Relaxed structures: Fd-3m TiW(100) [bcc (100)] on Pm-3m SrTl(100)

4 cells of TiW(100) on 5 of SrTl(100), with [01-1] along [012]; the film is strained by +0.6% and +0.6% in the plane and −0.7% along its normal. The learned potential PET-MAD placed the film on the substrate, for up to three pairs of terminations. DFT then relaxed up to 6 Å on each side of the interface, with the rest of the substrate held and the rest of the film rigid, and the same atoms of each slab alone.

The strained slab of Fd-3m TiW(100) [bcc (100)] alone (32 Ti and 32 W atoms), relaxed in r2SCAN+rVV10:
64
Lattice="4.033 8.0661 0 -8.0661 4.033 0 0 0 25.6" pbc="T T F"
Ti 0.194 4.222 7.34
Ti -3.84 6.239 7.34
Ti 2.21 8.255 7.34
Ti -1.823 10.272 7.34
W -2.831 3.214 7.595
W -6.864 5.23 7.595
W -0.815 7.247 7.595
W -4.848 9.263 7.595
Ti -0.815 2.206 8.828
Ti -4.848 4.222 8.828
Ti 1.202 6.239 8.828
Ti -2.831 8.255 8.828
W -1.823 5.23 8.894
W -5.856 7.247 8.894
W 0.194 9.264 8.894
W -3.839 11.28 8.894
Ti -2.831 3.214 10.424
W 0.194 4.222 10.44
Ti -6.864 5.231 10.424
W -3.839 6.239 10.44
Ti -0.815 7.247 10.424
W 2.21 8.255 10.44
Ti -4.848 9.264 10.424
W -1.823 10.272 10.44
Ti -1.823 5.231 12.043
Ti -5.856 7.247 12.043
Ti 0.194 9.264 12.043
Ti -3.839 11.28 12.043
W -0.815 2.206 12.051
W -4.848 4.222 12.051
W 1.202 6.239 12.051
W -2.831 8.255 12.051
W -2.831 3.214 13.579
Ti 0.193 4.223 13.579
W -6.864 5.231 13.579
Ti -3.84 6.239 13.579
W -0.815 7.247 13.579
Ti 2.21 8.256 13.579
W -4.848 9.264 13.579
Ti -1.823 10.272 13.579
W -1.823 5.23 15.139
W -5.856 7.246 15.139
W 0.194 9.263 15.139
W -3.839 11.279 15.139
Ti -0.817 2.208 15.176
Ti -4.85 4.224 15.176
Ti 1.199 6.241 15.176
Ti -2.834 8.257 15.176
W 0.194 4.222 16.741
W -3.839 6.239 16.741
W 2.211 8.255 16.741
W -1.823 10.272 16.741
Ti -2.832 3.212 16.761
Ti -6.865 5.229 16.761
Ti -0.816 7.246 16.761
Ti -4.849 9.262 16.761
W -0.813 2.208 18.079
W -4.846 4.224 18.079
W 1.203 6.241 18.079
W -2.83 8.258 18.079
Ti -1.823 5.228 18.322
Ti -5.856 7.245 18.322
Ti 0.194 9.261 18.322
Ti -3.839 11.278 18.322

The interface (15 Sr, 32 Ti, 15 Tl and 32 W atoms), relaxed in r2SCAN+rVV10:
94
Lattice="4.033 8.0661 0 -8.0661 4.033 0 0 0 38.4" pbc="T T F"
Tl -2.008 2.014 7.373
Tl -6.041 6.046 7.373
Tl -2.008 6.046 7.373
Tl 2.025 6.047 7.373
Tl -2.008 10.08 7.373
Sr -8.06 4.034 9.331
Sr -4.027 4.034 9.331
Sr 0.006 4.034 9.331
Sr -4.027 8.067 9.331
Sr 0.006 8.067 9.331
Tl -2.012 2.018 11.286
Tl -6.045 6.051 11.286
Tl -2.012 6.051 11.286
Tl 2.021 6.051 11.286
Tl -2.012 10.084 11.286
Sr -0.001 8.078 13.239
Sr -8.056 4.032 13.264
Sr -3.982 4.013 13.292
Sr 0.008 4.024 13.293
Sr -4.058 8.099 13.293
Tl -6.012 5.954 15.249
Tl -2.011 6.134 15.216
Tl -2.016 1.891 15.328
Tl 1.989 6.172 15.295
Tl -1.979 10.104 15.258
Sr 0.006 3.98 17.127
Sr -4.293 8.123 17.238
Sr -7.96 4.034 17.299
Sr -3.74 4.105 17.299
Sr -0.062 8.041 17.252
Ti -1.141 1.999 19.932
Ti 1.108 5.769 19.954
Ti -5.314 3.61 20.06
W -1.853 4.927 20.141
W -6.179 6.713 20.095
Ti -2.76 7.939 20.068
W -3.985 10.655 20.249
W -0.043 9 20.324
Ti -4.048 5.806 21.305
Ti 2.037 7.859 21.397
W -3.033 2.903 21.546
Ti 0.024 3.816 21.482
W -7.128 4.812 21.512
W -5.036 8.737 21.515
W -0.938 6.836 21.58
Ti -2.031 9.842 21.707
Ti -6.048 6.801 23.043
W -1.006 1.791 23.079
W -5.026 3.844 23.111
Ti -2.014 4.834 23.062
W 1.028 5.814 23.09
W -3.049 7.797 23.118
Ti 0.054 8.847 23.129
Ti -4.081 10.864 23.104
Ti -2.997 2.813 24.688
W 0.007 3.802 24.69
Ti -7.051 4.815 24.684
W -4.033 5.819 24.69
Ti -1.008 6.825 24.698
W 2.026 7.837 24.701
Ti -5.059 8.827 24.686
W -2.014 9.855 24.735
Ti -1.005 1.788 26.233
Ti -5.038 3.804 26.233
W -2.013 4.813 26.233
Ti 1.012 5.821 26.233
W -6.046 6.829 26.233
Ti -3.021 7.837 26.233
W 0.003 8.846 26.233
W -4.03 10.862 26.233
W -3.021 2.795 27.792
Ti 0.001 3.806 27.83
W -7.054 4.811 27.792
Ti -4.032 5.822 27.83
W -1.005 6.828 27.792
Ti 2.018 7.839 27.83
W -5.038 8.844 27.792
Ti -2.015 9.855 27.83
W -1.004 1.787 29.395
W -5.037 3.804 29.395
Ti -2.014 4.811 29.415
W 1.012 5.821 29.395
Ti -6.047 6.827 29.415
W -3.021 7.837 29.395
Ti 0.003 8.844 29.415
Ti -4.03 10.86 29.415
W 0.005 3.806 30.732
W -4.028 5.823 30.732
W 2.022 7.839 30.732
W -2.011 9.856 30.732
Ti -3.021 2.793 30.976
Ti -7.054 4.81 30.976
Ti -1.004 6.826 30.976
Ti -5.037 8.843 30.976
